Relaxed structures from a DFT study of an adlayer of Me-amd on Ru/Si-terminated CsCl-type RuSi(110)

They can include metastable forms and reference structures, such as a clean host or a free molecule. Learned potentials proposed many of the starting structures, and made any amorphous part.

A slab (C24H54N12Ru56Si56), relaxed in rev-vdW-DF2 with the first 56 atoms held:
202
Lattice="14.3579 0 0 -4.786 11.8446 0 0 0 25" pbc="T T F"
Si 3.59 0 6
Si 10.768 0 6
Ru 1.196 0.846 6
Ru 8.375 0.846 6
Si 5.982 1.692 6
Si 13.161 1.692 6
Ru 3.59 2.538 6
Ru 10.768 2.538 6
Si 1.196 3.384 6
Si 8.375 3.384 6
Ru -1.196 4.23 6
Ru 5.982 4.23 6
Si 3.59 5.076 6
Si 10.768 5.076 6
Ru 1.196 5.922 6
Ru 8.375 5.922 6
Si -1.196 6.768 6
Si 5.982 6.768 6
Ru 3.59 7.614 6
Ru 10.768 7.614 6
Si 1.197 8.46 6
Si 8.375 8.46 6
Ru -1.196 9.306 6
Ru 5.982 9.306 6
Si -3.59 10.152 6
Si 3.59 10.152 6
Ru 1.197 10.999 6
Ru 8.375 10.999 6
Si 0 0 8.072
Si 7.179 0 8.072
Ru 4.786 0.846 8.072
Ru 11.965 0.846 8.072
Si 2.393 1.692 8.072
Si 9.572 1.692 8.072
Ru 0 2.538 8.072
Ru 7.179 2.538 8.072
Si 4.786 3.384 8.072
Si 11.965 3.384 8.072
Ru 2.393 4.23 8.072
Ru 9.572 4.23 8.072
Si 0 5.076 8.072
Si 7.179 5.076 8.072
Ru -2.393 5.922 8.072
Ru 4.786 5.922 8.072
Si 2.393 6.768 8.072
Si 9.572 6.768 8.072
Ru 0 7.614 8.072
Ru 7.179 7.614 8.072
Si -2.393 8.46 8.072
Si 4.786 8.46 8.072
Ru 2.393 9.306 8.072
Ru 9.572 9.306 8.072
Si 0 10.152 8.072
Si 7.179 10.152 8.072
Ru -2.393 10.999 8.072
Ru 4.786 10.999 8.072
Ru 3.579 2.544 10.01
Ru 10.758 2.544 10.01
Ru 1.165 0.788 10.059
Ru 8.344 0.788 10.059
Ru -1.191 4.281 10.056
Ru 5.988 4.281 10.056
Ru 1.214 5.921 10.056
Ru 8.393 5.921 10.056
Ru 3.637 7.596 10.123
Ru 10.816 7.596 10.123
Ru -1.244 9.377 10.129
Ru 5.935 9.377 10.129
Ru 1.21 10.917 10.12
Ru 8.389 10.917 10.12
Si 3.546 0.043 10.208
Si 10.725 0.043 10.208
Si 5.957 1.723 10.155
Si 13.136 1.723 10.155
Si 1.222 3.371 10.169
Si 8.401 3.371 10.169
Si -1.192 6.747 10.192
Si 5.987 6.747 10.192
Si 1.22 8.42 10.201
Si 8.399 8.42 10.201
Si 3.602 5.06 10.255
Si 10.781 5.06 10.255
Si -3.6 10.144 10.27
Si 3.579 10.144 10.27
Ru 4.777 0.889 12.086
Ru 11.956 0.889 12.086
Ru -0.01 2.564 12.074
Ru 7.169 2.564 12.074
Ru -0.022 7.619 12.099
Ru 7.157 7.619 12.099
Si -0.006 0.086 12.158
Si 7.172 0.086 12.157
Ru 2.385 4.203 12.15
Ru 9.564 4.203 12.15
Si 0.075 5.079 12.196
Si 7.254 5.079 12.196
Si -2.422 8.4 12.17
Si 4.757 8.4 12.17
Si -0.013 10.184 12.157
Si 7.166 10.184 12.157
Ru -2.33 5.819 12.312
Ru 4.848 5.819 12.312
Ru 2.376 9.235 12.278
Ru 9.555 9.235 12.279
Ru -2.415 11.092 12.291
Ru 4.763 11.092 12.291
Si 4.732 3.291 12.722
Si 11.911 3.291 12.722
Si 2.445 6.772 12.729
Si 9.624 6.772 12.729
Si 2.312 1.728 12.788
Si 9.492 1.728 12.788
H -0.902 7.456 14.419
H 6.277 7.456 14.419
N 2.113 9.285 14.434
N 9.293 9.285 14.434
N -1.844 5.6 14.466
N 5.335 5.6 14.466
N -2.255 11.096 14.452
N 4.923 11.096 14.452
H 4.885 1.245 14.571
H 12.064 1.245 14.571
N 2.123 1.514 14.638
N 9.301 1.514 14.638
N 4.977 3.32 14.571
N 12.156 3.32 14.571
N 2.303 6.976 14.584
N 9.482 6.976 14.584
H -2.605 9.064 14.626
H 4.576 9.063 14.623
H 2.266 11.373 14.559
H 9.447 11.373 14.559
H 2.704 4.962 14.734
H 9.883 4.962 14.734
H 1.197 3.353 14.794
H 8.376 3.353 14.794
H -0.925 9.53 14.938
H 6.253 9.531 14.945
C -1.976 9.828 15.097
C 5.2 9.828 15.097
C 1.852 10.538 15.135
C 9.032 10.538 15.135
C 2.388 0.321 15.21
C 9.566 0.321 15.21
C 5.304 4.481 15.169
C 12.482 4.48 15.17
C -1.344 6.774 15.162
C 5.835 6.775 15.162
C 2.069 8.177 15.156
C 9.248 8.177 15.156
H 0.767 10.73 15.241
H 7.947 10.73 15.241
C 5.144 2.056 15.275
C 12.323 2.056 15.275
C 2.355 5.773 15.39
C 9.533 5.773 15.39
C 1.679 2.624 15.462
C 8.859 2.624 15.462
H 6.188 1.888 15.589
H 13.367 1.888 15.589
H -2.16 7.312 15.681
H 5.019 7.312 15.681
H 1.36 5.48 15.775
H 8.539 5.48 15.775
H -0.56 6.537 15.898
H 6.62 6.538 15.897
H 2.514 3.131 15.982
H 9.693 3.132 15.982
H 2.308 10.565 16.139
H 9.488 10.565 16.139
H 4.487 1.98 16.156
H 11.667 1.979 16.156
H 0.939 2.307 16.215
H 8.118 2.307 16.215
H 3.053 5.863 16.241
H 10.232 5.862 16.241
H -2.19 9.815 16.178
H 4.98 9.814 16.177
C -1.55 4.471 16.648
C 5.629 4.471 16.648
C 1.751 8.234 16.635
C 8.931 8.234 16.636
C 2.528 0.245 16.719
C 9.706 0.245 16.719
H -0.46 4.429 16.816
H 6.719 4.429 16.816
H 0.909 8.915 16.824
H 8.089 8.915 16.825
H 1.488 7.25 17.034
H 8.668 7.25 17.034
H -1.348 11.54 16.997
H 5.829 11.538 16.997
H 5.187 3.6 17.144
H 12.367 3.599 17.144
H -1.926 5.374 17.145
H 5.253 5.375 17.145
H 2.589 1.242 17.166
H 9.77 1.242 17.166
H 2.613 8.611 17.212
H 9.793 8.611 17.212
H -3.114 11.569 17.18
H 4.063 11.572 17.181

A slab (C24H54N12Ru56Si56), relaxed in rev-vdW-DF2 with the first 56 atoms held:
202
Lattice="14.3579 0 0 -4.786 11.8446 0 0 0 25" pbc="T T F"
Si 3.59 0 6
Si 10.768 0 6
Ru 1.196 0.846 6
Ru 8.375 0.846 6
Si 5.982 1.692 6
Si 13.161 1.692 6
Ru 3.59 2.538 6
Ru 10.768 2.538 6
Si 1.196 3.384 6
Si 8.375 3.384 6
Ru -1.196 4.23 6
Ru 5.982 4.23 6
Si 3.59 5.076 6
Si 10.768 5.076 6
Ru 1.196 5.922 6
Ru 8.375 5.922 6
Si -1.196 6.768 6
Si 5.982 6.768 6
Ru 3.59 7.614 6
Ru 10.768 7.614 6
Si 1.197 8.46 6
Si 8.375 8.46 6
Ru -1.196 9.306 6
Ru 5.982 9.306 6
Si -3.59 10.152 6
Si 3.59 10.152 6
Ru 1.197 10.999 6
Ru 8.375 10.999 6
Si 0 0 8.072
Si 7.179 0 8.072
Ru 4.786 0.846 8.072
Ru 11.965 0.846 8.072
Si 2.393 1.692 8.072
Si 9.572 1.692 8.072
Ru 0 2.538 8.072
Ru 7.179 2.538 8.072
Si 4.786 3.384 8.072
Si 11.965 3.384 8.072
Ru 2.393 4.23 8.072
Ru 9.572 4.23 8.072
Si 0 5.076 8.072
Si 7.179 5.076 8.072
Ru -2.393 5.922 8.072
Ru 4.786 5.922 8.072
Si 2.393 6.768 8.072
Si 9.572 6.768 8.072
Ru 0 7.614 8.072
Ru 7.179 7.614 8.072
Si -2.393 8.46 8.072
Si 4.786 8.46 8.072
Ru 2.393 9.306 8.072
Ru 9.572 9.306 8.072
Si 0 10.152 8.072
Si 7.179 10.152 8.072
Ru -2.393 10.999 8.072
Ru 4.786 10.999 8.072
Ru 8.408 0.846 10.148
Ru 3.561 2.59 10.108
Ru 10.742 2.602 10.105
Ru -1.167 4.178 10.107
Ru 6.011 4.163 10.107
Ru 1.168 5.937 10.149
Ru 8.344 5.921 10.146
Ru 3.553 7.59 10.064
Ru 10.714 7.597 10.057
Ru -1.196 9.307 10.062
Ru 5.982 9.306 10.07
Ru 1.251 11.018 10.057
Ru 8.412 11.023 10.064
Ru 1.224 0.832 10.151
Si 5.993 1.68 10.196
Si 13.173 1.688 10.178
Si 1.196 3.384 10.228
Si 8.376 3.384 10.227
Si 3.578 5.079 10.177
Si 10.758 5.089 10.194
Si -1.226 6.828 10.204
Si 5.947 6.8 10.196
Si 1.175 8.498 10.2
Si 8.345 8.488 10.192
Si -3.57 10.116 10.201
Si 3.619 10.125 10.192
Si -1.166 11.787 10.207
Si 6.019 11.812 10.198
Ru 4.783 0.819 12.11
Ru 11.977 0.892 12.095
Si 2.432 1.655 12.15
Si -0.04 5.115 12.15
Ru 4.773 5.875 12.092
Ru -2.389 5.952 12.106
Ru 2.43 9.299 12.12
Ru 9.53 9.315 12.121
Si 9.599 1.668 12.162
Si 4.769 3.353 12.195
Si 11.981 3.416 12.185
Si 7.152 5.096 12.16
Si 2.408 6.779 12.182
Si 9.614 6.792 12.171
Si 2.351 11.823 12.172
Si 9.554 11.836 12.188
Ru 0.053 2.544 12.261
Ru 7.223 2.551 12.27
Ru 2.339 4.228 12.258
Ru 9.534 4.219 12.264
Ru 7.117 7.625 12.268
Ru -0.01 7.696 12.289
Ru -2.384 10.916 12.287
Ru 4.846 10.982 12.269
Si 4.808 8.462 12.636
Si 7.155 10.147 12.641
Si -2.428 8.469 12.751
Si 0.033 10.145 12.754
N 0.176 2.82 14.391
N 7.335 2.883 14.407
N 9.462 3.869 14.393
N 2.221 3.971 14.386
N 6.955 7.376 14.412
N 0.168 7.653 14.444
N -2.573 10.961 14.441
N 4.994 11.201 14.414
H 3.986 5.082 14.549
N 4.779 8.159 14.465
H 2.938 9.11 14.546
N 7.174 10.432 14.47
H 12.604 2.033 14.554
H 5.338 2.307 14.595
H 11.4 4.621 14.575
H 8.959 6.818 14.586
N -2.712 8.657 14.587
H 8.997 9.447 14.561
N 0.306 9.958 14.591
H 2.962 11.613 14.606
H 5.024 0.166 14.739
H 2.969 1.056 14.664
H -0.59 5.713 14.663
H -2.643 6.607 14.738
H 1.231 0.906 14.916
H 1.142 5.861 14.938
C 1.218 3.363 15.035
C 8.414 3.353 15.045
C 2.192 0.411 15.103
C 0.18 6.36 15.11
C 5.834 7.588 15.079
C 6.111 10.986 15.086
H 8.794 1.035 15.249
C -0.898 2.26 15.204
C 6.194 2.534 15.242
C 10.598 4.248 15.221
C 3.277 4.559 15.205
C 8.026 6.727 15.15
C 3.57 8.476 15.197
C 0.339 8.737 15.174
C -2.749 9.878 15.169
C 8.368 10.083 15.213
C 3.89 11.788 15.157
H 7.827 5.649 15.269
C -2.804 7.465 15.407
H 2.984 7.571 15.439
C 0.38 11.152 15.412
H 8.966 10.973 15.476
H 13.749 1.306 15.694
H 11.001 3.39 15.788
H 3.843 3.797 15.768
H 6.381 1.643 15.869
H 5.905 3.364 15.912
H 2.887 5.291 15.94
H 10.561 7.346 15.871
H 1.361 11.267 15.902
H 13.123 2.956 15.992
H 10.344 5.038 15.952
H 3.769 9.042 16.124
H 8.146 9.508 16.129
H 2.374 0.36 16.187
H -0.019 6.416 16.191
H 8.184 7.172 16.151
H -2.043 7.431 16.203
H -0.4 11.188 16.189
H 3.776 11.354 16.168
C 5.706 7.153 16.521
C 6.229 11.386 16.54
C 1.286 3.294 16.551
C 8.482 3.303 16.566
H 6.078 6.125 16.642
H 10.564 0.531 16.702
C 0.607 8.658 16.664
C -3.024 9.951 16.659
H 9.417 2.827 16.893
H 2.308 3.073 16.884
H 4.668 7.181 16.864
H 1.266 7.816 16.906
H -3.649 10.815 16.91
H 7.275 11.434 16.859
H 0.628 2.523 16.963
H 7.655 2.748 17.013
H 1.002 4.259 17.006
H 8.484 4.318 16.998
H -3.542 9.051 17.007
H 1.086 9.573 17.029
H 6.304 7.794 17.192
H -0.324 8.521 17.238
H -2.09 10.039 17.239
H 5.704 10.676 17.201

A slab (C24H54N12Ru56Si56), relaxed in rev-vdW-DF2 with the first 56 atoms held:
202
Lattice="14.3579 0 0 -4.786 11.8446 0 0 0 25" pbc="T T F"
Si 3.59 0 6
Si 10.768 0 6
Ru 1.196 0.846 6
Ru 8.375 0.846 6
Si 5.982 1.692 6
Si 13.161 1.692 6
Ru 3.59 2.538 6
Ru 10.768 2.538 6
Si 1.196 3.384 6
Si 8.375 3.384 6
Ru -1.196 4.23 6
Ru 5.982 4.23 6
Si 3.59 5.076 6
Si 10.768 5.076 6
Ru 1.196 5.922 6
Ru 8.375 5.922 6
Si -1.196 6.768 6
Si 5.982 6.768 6
Ru 3.59 7.614 6
Ru 10.768 7.614 6
Si 1.197 8.46 6
Si 8.375 8.46 6
Ru -1.196 9.306 6
Ru 5.982 9.306 6
Si -3.59 10.152 6
Si 3.59 10.152 6
Ru 1.197 10.999 6
Ru 8.375 10.999 6
Si 0 0 8.072
Si 7.179 0 8.072
Ru 4.786 0.846 8.072
Ru 11.965 0.846 8.072
Si 2.393 1.692 8.072
Si 9.572 1.692 8.072
Ru 0 2.538 8.072
Ru 7.179 2.538 8.072
Si 4.786 3.384 8.072
Si 11.965 3.384 8.072
Ru 2.393 4.23 8.072
Ru 9.572 4.23 8.072
Si 0 5.076 8.072
Si 7.179 5.076 8.072
Ru -2.393 5.922 8.072
Ru 4.786 5.922 8.072
Si 2.393 6.768 8.072
Si 9.572 6.768 8.072
Ru 0 7.614 8.072
Ru 7.179 7.614 8.072
Si -2.393 8.46 8.072
Si 4.786 8.46 8.072
Ru 2.393 9.306 8.072
Ru 9.572 9.306 8.072
Si 0 10.152 8.072
Si 7.179 10.152 8.072
Ru -2.393 10.999 8.072
Ru 4.786 10.999 8.072
Ru 3.582 2.544 10.009
Ru 10.761 2.544 10.008
Ru 1.166 0.791 10.059
Ru 8.345 0.791 10.059
Ru -1.19 4.287 10.055
Ru 5.988 4.287 10.055
Ru 1.216 5.926 10.062
Ru 8.395 5.926 10.062
Ru 3.641 7.598 10.125
Ru 10.82 7.598 10.125
Ru -1.24 9.376 10.13
Ru 5.939 9.376 10.13
Ru 1.217 10.915 10.119
Ru 8.396 10.915 10.119
Si 3.542 0.041 10.209
Si 10.721 0.041 10.21
Si 5.954 1.719 10.152
Si 13.133 1.719 10.152
Si 1.215 3.368 10.165
Si 8.394 3.368 10.166
Si 3.596 5.057 10.249
Si 10.775 5.056 10.249
Si -1.193 6.749 10.19
Si 5.986 6.749 10.191
Si 1.218 8.418 10.204
Si 8.396 8.418 10.205
Si -3.595 10.146 10.275
Si 3.584 10.146 10.275
Ru 4.781 0.881 12.083
Ru 11.96 0.881 12.083
Ru -0.027 2.565 12.071
Ru 7.152 2.565 12.071
Ru 2.369 4.195 12.142
Ru 9.548 4.194 12.142
Ru -0.037 7.616 12.105
Ru 7.141 7.616 12.105
Si -0.001 10.182 12.147
Si 7.178 10.182 12.147
Si -0.006 0.088 12.164
Si 7.173 0.088 12.163
Si 0.051 5.076 12.199
Si 7.229 5.076 12.198
Si -2.422 8.4 12.182
Si 4.757 8.4 12.183
Ru 4.824 5.8 12.313
Ru 12.003 5.8 12.313
Ru 2.382 9.23 12.279
Ru 9.561 9.23 12.279
Ru -2.409 11.104 12.293
Ru 4.77 11.104 12.293
Si 4.722 3.282 12.715
Si 11.901 3.282 12.715
Si 2.41 6.759 12.695
Si 9.589 6.759 12.693
Si 2.276 1.727 12.783
Si 9.454 1.727 12.784
N 2.132 9.268 14.428
N 9.311 9.266 14.428
N -2.03 5.594 14.473
N 5.149 5.592 14.474
N 2.207 6.953 14.545
N 9.385 6.951 14.544
H -1.216 9.275 14.476
H 5.961 9.273 14.475
N -2.133 11.143 14.461
N 5.046 11.142 14.461
H 4.774 1.236 14.572
H 11.951 1.238 14.574
N 2.059 1.522 14.634
N 9.238 1.521 14.635
N 4.974 3.301 14.56
N 12.153 3.302 14.56
H 2.456 11.327 14.601
H 9.635 11.325 14.602
H 2.575 4.936 14.704
H 9.753 4.933 14.702
H 1.126 3.358 14.758
H 8.302 3.355 14.759
H -2.519 7.568 14.837
H 4.66 7.565 14.841
H -0.776 7.239 14.855
H 6.403 7.238 14.854
C 2.006 8.156 15.13
C 9.185 8.153 15.129
C 1.903 10.534 15.116
C 9.083 10.531 15.117
H 0.836 10.819 15.086
H 8.016 10.816 15.089
C 2.381 0.349 15.215
C 9.561 0.348 15.215
C 5.238 4.472 15.168
C 12.418 4.473 15.168
C -1.767 6.843 15.157
C 5.414 6.841 15.158
C -1.734 9.942 15.172
C 5.444 9.941 15.171
C 5.099 2.034 15.264
C 12.277 2.037 15.266
C 2.191 5.745 15.343
C 9.368 5.742 15.341
C 1.587 2.631 15.441
C 8.764 2.629 15.443
H 6.142 1.803 15.537
H 13.32 1.804 15.539
H -2.615 9.414 15.578
H 4.563 9.413 15.578
H 1.169 5.462 15.657
H 8.346 5.46 15.653
H 2.402 3.133 15.996
H 9.579 3.132 15.997
H -1.045 10.145 16.01
H 6.134 10.142 16.008
H 4.468 2.001 16.167
H 11.647 2.006 16.169
H 0.817 2.316 16.164
H 7.996 2.312 16.166
H 2.834 5.819 16.238
H 10.011 5.816 16.236
H 2.238 10.517 16.167
H 9.419 10.514 16.167
H -1.81 6.774 16.257
H 5.374 6.77 16.258
C -1.544 4.471 16.63
C 5.633 4.469 16.631
C 1.625 8.188 16.595
C 8.802 8.184 16.594
C 2.438 0.242 16.724
C 9.618 0.24 16.724
H -0.659 5.099 16.803
H 6.527 5.085 16.802
H 0.895 8.982 16.794
H 8.076 8.981 16.795
H 1.182 7.237 16.91
H 8.354 7.234 16.906
H -1.31 3.461 16.977
H 5.851 3.457 16.983
H 3.465 0.022 17.055
H 10.645 0.018 17.054
H -2.981 11.261 17.083
H 4.199 11.26 17.083
H 2.12 1.163 17.22
H 9.303 1.161 17.221
H 2.505 8.374 17.234
H 9.684 8.364 17.234
H 4.825 4.878 17.261
H 12.001 4.864 17.262

A slab (C28H63N14Ru56Si56), relaxed in rev-vdW-DF2 with the first 56 atoms held:
217
Lattice="14.3579 0 0 -4.786 11.8446 0 0 0 25" pbc="T T F"
Si 3.59 0 6
Si 10.768 0 6
Ru 1.196 0.846 6
Ru 8.375 0.846 6
Si 5.982 1.692 6
Si 13.161 1.692 6
Ru 3.59 2.538 6
Ru 10.768 2.538 6
Si 1.196 3.384 6
Si 8.375 3.384 6
Ru -1.196 4.23 6
Ru 5.982 4.23 6
Si 3.59 5.076 6
Si 10.768 5.076 6
Ru 1.196 5.922 6
Ru 8.375 5.922 6
Si -1.196 6.768 6
Si 5.982 6.768 6
Ru 3.59 7.614 6
Ru 10.768 7.614 6
Si 1.197 8.46 6
Si 8.375 8.46 6
Ru -1.196 9.306 6
Ru 5.982 9.306 6
Si -3.59 10.152 6
Si 3.59 10.152 6
Ru 1.197 10.999 6
Ru 8.375 10.999 6
Si 0 0 8.072
Si 7.179 0 8.072
Ru 4.786 0.846 8.072
Ru 11.965 0.846 8.072
Si 2.393 1.692 8.072
Si 9.572 1.692 8.072
Ru 0 2.538 8.072
Ru 7.179 2.538 8.072
Si 4.786 3.384 8.072
Si 11.965 3.384 8.072
Ru 2.393 4.23 8.072
Ru 9.572 4.23 8.072
Si 0 5.076 8.072
Si 7.179 5.076 8.072
Ru -2.393 5.922 8.072
Ru 4.786 5.922 8.072
Si 2.393 6.768 8.072
Si 9.572 6.768 8.072
Ru 0 7.614 8.072
Ru 7.179 7.614 8.072
Si -2.393 8.46 8.072
Si 4.786 8.46 8.072
Ru 2.393 9.306 8.072
Ru 9.572 9.306 8.072
Si 0 10.152 8.072
Si 7.179 10.152 8.072
Ru -2.393 10.999 8.072
Ru 4.786 10.999 8.072
Ru 8.375 0.86 10.013
Ru 1.21 10.979 10.03
Ru 1.221 0.779 10.091
Ru 3.551 2.543 10.064
Ru 10.803 2.565 10.065
Ru -1.14 4.295 10.058
Ru 5.953 4.291 10.086
Ru 10.739 7.562 10.069
Ru 6.019 9.25 10.093
Ru -1.222 9.284 10.08
Ru 8.319 11.045 10.082
Si 10.752 0.07 10.177
Si 5.969 1.673 10.165
Si 13.146 1.744 10.165
Si 8.405 3.34 10.209
Si 1.234 3.407 10.171
Si 10.796 5.039 10.216
Ru 1.243 5.939 10.197
Ru 8.375 5.879 10.163
Si -1.203 6.803 10.221
Si 5.958 6.754 10.248
Ru 3.588 7.634 10.164
Si 8.365 8.427 10.159
Si -3.568 10.102 10.166
Si 3.577 10.208 10.178
Si -1.171 11.788 10.198
Si 3.624 5.045 10.337
Si 1.164 8.525 10.302
Ru 4.778 0.8 12.107
Si 2.448 1.652 12.126
Ru 7.118 2.521 12.083
Ru 0.025 2.569 12.055
Si 9.585 6.758 12.143
Ru 9.527 9.293 12.051
Ru 4.836 11.068 12.081
Si 9.55 11.84 12.062
Ru 12.039 0.887 12.245
Si 7.143 4.995 12.171
Si -0.016 5.059 12.175
Ru 11.966 5.909 12.151
Si 2.391 6.754 12.194
Si 4.784 8.561 12.157
Ru 2.42 9.45 12.246
Si 7.147 10.142 12.153
Ru 2.472 4.103 12.342
Ru 9.599 4.112 12.301
Ru 7.161 7.584 12.259
Ru -0.021 7.699 12.324
Ru -2.484 10.951 12.257
Ru 4.806 6.001 12.352
Si 7.165 0.049 12.62
Si -2.413 8.495 12.628
Si 9.571 1.659 12.749
Si 11.969 3.321 12.682
Si 4.875 3.391 12.776
Si -0.096 10.182 12.797
N 2.682 9.614 14.349
N 12.451 0.866 14.369
H 11.212 6.574 14.43
H 2.952 7.59 14.406
N 7.011 7.595 14.4
N -2.999 10.9 14.352
N 7.127 0 14.473
H 0.596 0.78 14.506
H 7.071 2.013 14.463
N 12.333 3.158 14.528
H 0.409 3.413 14.537
N 2.491 3.501 14.517
N 9.332 4.063 14.463
H 0.476 5.675 14.533
H 9.048 6.116 14.5
N 0.129 7.722 14.498
N -2.876 8.607 14.459
H 8.721 8.783 14.468
N 9.621 1.774 14.606
N 4.796 3.377 14.645
H -1.818 5.191 14.566
N 5.025 6.35 14.552
H 8.778 10.942 14.597
N -0.191 10.011 14.659
H 7.034 10.758 14.701
H 5.121 11.571 14.726
H 4.241 0.192 14.801
H 2.314 1.018 14.778
H 6.814 3.792 14.762
H 3.101 5.637 14.9
C 1.486 0.323 14.971
C 7.864 11.42 14.986
C 12.552 1.959 15.103
C 6.042 7.02 15.114
C 3.095 8.45 15.052
C -3.123 9.79 15.055
C 2.566 10.689 15.093
C 6.832 1.204 15.166
C 9.429 2.965 15.198
C 3.581 3.257 15.224
C 8.984 5.272 15.184
C 0.437 6.511 15.233
C 11.369 7.368 15.181
C 8.017 8.314 15.166
C -0.046 8.807 15.237
C 1.24 3.388 15.251
C 12.402 4.376 15.292
H 4.167 8.517 15.304
C 9.824 0.587 15.411
H 5.769 1.295 15.409
C 5.957 3.732 15.443
C 3.97 5.956 15.478
C -0.415 11.181 15.483
H 7.951 5.246 15.565
H 1.417 6.568 15.735
H -2.079 7.11 15.741
H 1.159 2.468 15.843
H 8.596 7.655 15.836
H 7.573 9.094 15.807
H 11.482 4.584 15.862
H 5.854 4.71 15.915
H 10.512 7.345 15.862
H 10.727 0.637 16.027
H 1.133 4.227 15.965
H -1.104 4.406 15.982
H 9.649 5.46 16.046
H -0.307 6.278 16.013
H 2.524 8.286 15.979
H 1.314 0.261 16.058
H 8.991 0.408 16.09
H 7.422 1.348 16.082
H 4.25 5.133 16.146
H -1.308 11.101 16.113
H 0.433 11.396 16.146
H 7.913 11.446 16.087
H 6.189 3.02 16.246
H 3.679 6.753 16.171
C -3.544 9.817 16.514
C 12.902 1.896 16.579
C 6.115 7.161 16.632
H 9.77 10.154 16.613
C 2.731 10.6 16.598
C 3.49 2.849 16.68
C 9.315 3.054 16.706
C -0.121 8.686 16.748
H 13.711 1.18 16.766
H 2.945 1.897 16.775
H 5.841 8.184 16.945
H 3.749 10.26 16.852
H -1.137 2.867 16.965
H 8.378 3.553 16.997
H 7.137 6.985 16.993
H -1.027 8.134 17.043
H -3.464 8.833 16.982
H 2.043 9.869 17.035
H 4.48 2.715 17.127
H 10.135 3.657 17.129
H 0.728 8.115 17.15
H -2.923 10.504 17.105
H 2.551 11.559 17.093
H 12.036 1.579 17.183
H 9.345 2.072 17.185
H 5.457 6.467 17.161
H -0.151 9.658 17.246
H 2.939 3.595 17.275
